Relaxed surfaces of CdMgP2S6 (C2)

Miller indices refer to the conventional cell with roughly a = 6.1 Å, b = 10.6 Å, c = 6.8 Å, beta = 107.1°. A slab's termination, or an adsorbate's site, needn't be the most stable one. Unless it was free, the lattice is the bulk crystal's, which may come from another functional.

A (001) slab (2 Cd, 2 Mg, 4 P and 12 S atoms), relaxed in r2SCAN+rVV10:
20
Lattice="6.1319 0 0 -3.0659 5.3112 0 0 0 24.2505" pbc="T T F"
S 1.951 0.077 7.181
S 5.087 1.651 7.179
S 2.155 3.582 7.179
P 3.065 5.31 7.732
Mg 3.062 1.774 8.832
Cd -0.006 3.537 8.843
P 6.13 0 9.946
S 4.173 0.083 10.487
S 1.043 1.652 10.498
S 3.966 3.579 10.503
S 0.157 3.579 13.747
S 6.081 0.083 13.764
S 3.079 1.652 13.753
P 4.124 0 14.304
Mg 1.061 1.774 15.418
Cd -2.004 3.537 15.407
P 1.058 5.31 16.519
S 2.171 0.077 17.07
S 5.167 1.651 17.072
S 1.967 3.582 17.072

A (001) slab (3 Cd, 3 Mg, 6 P and 18 S atoms), relaxed in r2SCAN+rVV10 with the first 10 atoms held:
30
Lattice="6.1319 0 0 -3.0659 5.3112 0 0 0 30.7963" pbc="T T F"
S 3.078 1.651 13.742
S 0.154 3.58 13.736
S 6.079 0.082 13.754
P 1.056 5.31 14.291
Mg 1.056 1.777 15.398
Cd -2.01 3.534 15.398
P 1.057 5.31 16.505
S 2.166 0.082 17.042
S 5.167 1.651 17.055
S 1.959 3.58 17.061
S 1.951 0.077 7.181
S 5.087 1.651 7.179
S 2.155 3.582 7.179
P 3.065 5.31 7.732
Mg 3.062 1.774 8.832
Cd -0.006 3.537 8.843
P 6.13 0 9.946
S 4.173 0.083 10.487
S 1.043 1.652 10.498
S 3.966 3.579 10.503
S 4.072 0.083 20.309
S 1.07 1.652 20.299
S -1.853 3.579 20.293
P 2.114 0 20.85
Mg -0.949 1.774 21.964
Cd 2.119 3.537 21.953
P -0.952 5.31 23.065
S 0.162 0.077 23.616
S 3.158 1.651 23.618
S -0.042 3.582 23.618
